Relaxed point defects in VTi9Sb6B2 (P312)

Each is one defect in a periodic cell, named by the atoms that it adds and removes. Nearby atoms may have rearranged, and its site needn't be the most stable one. Unless it was free, the lattice is the bulk crystal's, which may come from another functional.

One interstitial O atom (B6OSb18Ti27V3), relaxed in PBEsol with the lattice free:
55
Lattice="3.9767 -6.8891 -5.3612 -7.9446 0.0239 -5.386 3.9531 6.896 -5.3883" pbc="T T T"
Ti -0.943 -1.579 -14.842
Ti 1.835 0.045 -14.847
Ti -0.965 1.656 -14.849
B -0.007 0.011 -13.565
Ti 0.896 1.588 -12.267
Sb -1.699 2.985 -12.261
Ti 0.895 -1.571 -12.184
Ti -1.817 0.05 -12.246
Sb -1.601 -2.7 -12.109
Sb 3.139 -0.001 -12.107
O -0.613 1.115 -11.023
Ti -0.023 -4.565 -10.761
V 3.958 -2.266 -10.762
B 0.041 -0.081 -10.696
Sb -2.427 -4.117 -9.467
Sb -3.146 0.017 -9.471
Sb 4.776 0.006 -9.462
Sb 1.525 2.75 -9.463
Sb -2.396 4.185 -9.468
Sb 1.574 -2.702 -9.423
Ti -0.941 -1.636 -9.331
Ti 1.887 0.008 -9.331
Ti -0.959 1.632 -9.123
Ti -0.024 -4.57 -8.086
Ti 3.964 -2.271 -8.091
Ti -3.958 -2.236 -8.131
Ti -3.959 2.326 -8.101
Ti 3.915 2.307 -8.122
Ti -0.034 4.598 -8.101
B -0.003 0 -7.999
Sb 2.391 -4.119 -6.739
Sb -1.621 -2.716 -6.715
Ti 0.901 -1.587 -6.737
Sb -4.794 0.023 -6.747
Ti -1.861 0.038 -6.709
Sb 3.158 0.006 -6.716
Ti 0.912 1.62 -6.71
Sb -1.596 2.8 -6.663
Sb 2.345 4.179 -6.744
B 3.955 -6.86 -5.372
Ti -0.01 -4.583 -5.404
V -4.001 -2.263 -5.417
V 3.963 -2.29 -5.407
B -0.012 0.017 -5.386
Ti 3.956 2.331 -5.417
Sb 1.57 -2.696 -4.111
Sb -3.18 0.004 -4.07
Sb 1.557 2.769 -4.07
Ti -0.936 -1.588 -4.048
Ti 1.836 0.031 -4.049
Ti -0.948 1.624 -4.048
B -0.028 0.041 -2.753
Ti 0.856 -1.512 -1.402
Ti -1.851 0.034 -1.389
Ti 0.904 1.609 -1.388
